Relaxed surfaces of GaTeCl (Pnnm)

Miller indices refer to the conventional cell with roughly a = 5.8 Å, b = 14.3 Å, c = 4.1 Å. A slab's termination, or an adsorbate's site, needn't be the most stable one. Unless it was free, the lattice is the bulk crystal's, which may come from another functional.

A (010) slab (8 Cl, 8 Ga and 8 Te atoms), relaxed in r2SCAN+rVV10 with the first 12 atoms held:
24
Lattice="4.0859 0 0 0 5.8471 0 0 0 40.9676" pbc="T T F"
Cl 0 1.533 14.33
Te 2.043 4.337 15.509
Ga 0 0.099 15.983
Ga 2.043 3.022 17.784
Te 0 1.414 18.259
Cl 2.043 4.457 19.437
Cl 2.043 1.39 21.53
Te 0 4.434 22.709
Ga 2.043 2.825 23.183
Ga 0 5.748 24.985
Te 2.043 1.51 25.459
Cl 0 4.314 26.637
Cl 2.043 1.424 7.091
Te 0 4.427 8.314
Ga 2.043 2.808 8.772
Ga 0 5.75 10.58
Te 2.043 1.51 11.055
Cl 0 4.311 12.229
Cl 0 1.536 28.739
Te 2.043 4.338 29.913
Ga 0 0.097 30.388
Ga 2.043 3.039 32.195
Te 0 1.42 32.654
Cl 2.043 4.423 33.876
